Relaxed crystal structures

CsNaH2Se2 (I4/m), relaxed in r2SCAN+rVV10:
{"group": "I4/m", "cell": {"a": 8.273, "c": 8.751}, "sites": [["Cs", "4e", 0, 0, 0.2401], ["Na", "4d", 0, 0.5, 0.25], ["H", "8h", 0.2697, 0.3234, 0], ["Se", "8h", 0.1597, 0.6596, 0]]}

Rb3NaSe2 (Ibam), relaxed in r2SCAN+rVV10:
{"group": "Ibam", "cell": {"a": 7.77, "b": 15.785, "c": 6.978}, "sites": [["Na", "4a", 0, 0, 0.25], ["Rb", "4b", 0.5, 0, 0.25], ["Se", "8j", 0.2117, 0.1105, 0], ["Rb", "8j", 0.2932, 0.3206, 0]]}

Rb5NaSe3 (Amm2), relaxed in r2SCAN+rVV10:
{"group": "Amm2", "cell": {"a": 5.072, "b": 15.1, "c": 8.15}, "sites": [["Na", "2a", 0, 0, 0.235], ["Rb", "4d", 0, 0.1267, 0.8529], ["Rb", "2b", 0.5, 0, 0.5269], ["Rb", "4e", 0.5, 0.2905, 0.6771], ["Se", "2b", 0.5, 0, 0.0089], ["Se", "4d", 0, 0.1572, 0.448]]}

Cs5NaSe3 (Amm2), relaxed in r2SCAN+rVV10:
{"group": "Amm2", "cell": {"a": 5.361, "b": 15.783, "c": 8.264}, "sites": [["Na", "2a", 0, 0, 0.235], ["Cs", "4d", 0, 0.1269, 0.8529], ["Cs", "2b", 0.5, 0, 0.5268], ["Cs", "4e", 0.5, 0.29, 0.6707], ["Se", "2b", 0.5, 0, 0.0151], ["Se", "4d", 0, 0.1538, 0.434]]}

Na3MgAsS (P21/m), relaxed in r2SCAN+rVV10:
{"group": "P2_1/m", "cell": {"a": 7.328, "b": 4.323, "c": 8.067, "beta": 90.16}, "sites": [["Na", "2e", 0.0239, 0.25, 0.6721], ["Na", "2e", 0.5179, 0.25, 0.8316], ["Mg", "2e", 0.1413, 0.25, 0.0738], ["Na", "2e", 0.6466, 0.25, 0.4332], ["As", "2e", 0.778, 0.25, 0.1015], ["S", "2e", 0.2599, 0.25, 0.3722]]}

Cs2Rb3NaSe3 (Amm2), relaxed in r2SCAN+rVV10:
{"group": "Amm2", "cell": {"a": 5.112, "b": 15.533, "c": 8.342}, "sites": [["Na", "2a", 0, 0, 0.235], ["Cs", "4d", 0, 0.1262, 0.853], ["Rb", "2b", 0.5, 0, 0.5068], ["Rb", "4e", 0.5, 0.2937, 0.68], ["Se", "2b", 0.5, 0, 0.0331], ["Se", "4d", 0, 0.1548, 0.4412]]}

Rb5NaSe3 (Amm2), relaxed in r2SCAN+rVV10:
{"group": "Amm2", "cell": {"a": 10.121, "b": 14.401, "c": 8.598}, "sites": [["Na", "4d", 0, 0.1278, 0.875], ["Rb", "2a", 0, 0, 0.2627], ["Rb", "4e", 0.5, 0.1243, 0.8707], ["Rb", "2b", 0.5, 0, 0.241], ["Rb", "4c", 0.2431, 0, 0.5843], ["Rb", "8f", 0.2455, 0.2887, 0.7167], ["Se", "4c", 0.2268, 0, 0.9837], ["Se", "4d", 0, 0.1775, 0.5225], ["Se", "4e", 0.5, 0.1651, 0.4997]]}

Rb5NaSe3 (Imm2), relaxed in r2SCAN+rVV10:
{"group": "Imm2", "cell": {"a": 5.586, "b": 16.373, "c": 7.804}, "sites": [["Na", "2b", 0.5, 0, 0.25], ["Rb", "2b", 0.5, 0, 0.7464], ["Rb", "4d", 0, 0.164, 0.7161], ["Rb", "4d", 0, 0.1697, 0.2181], ["Se", "2a", 0, 0, -0.0038], ["Se", "4d", 0, 0.3436, 0.9589]]}
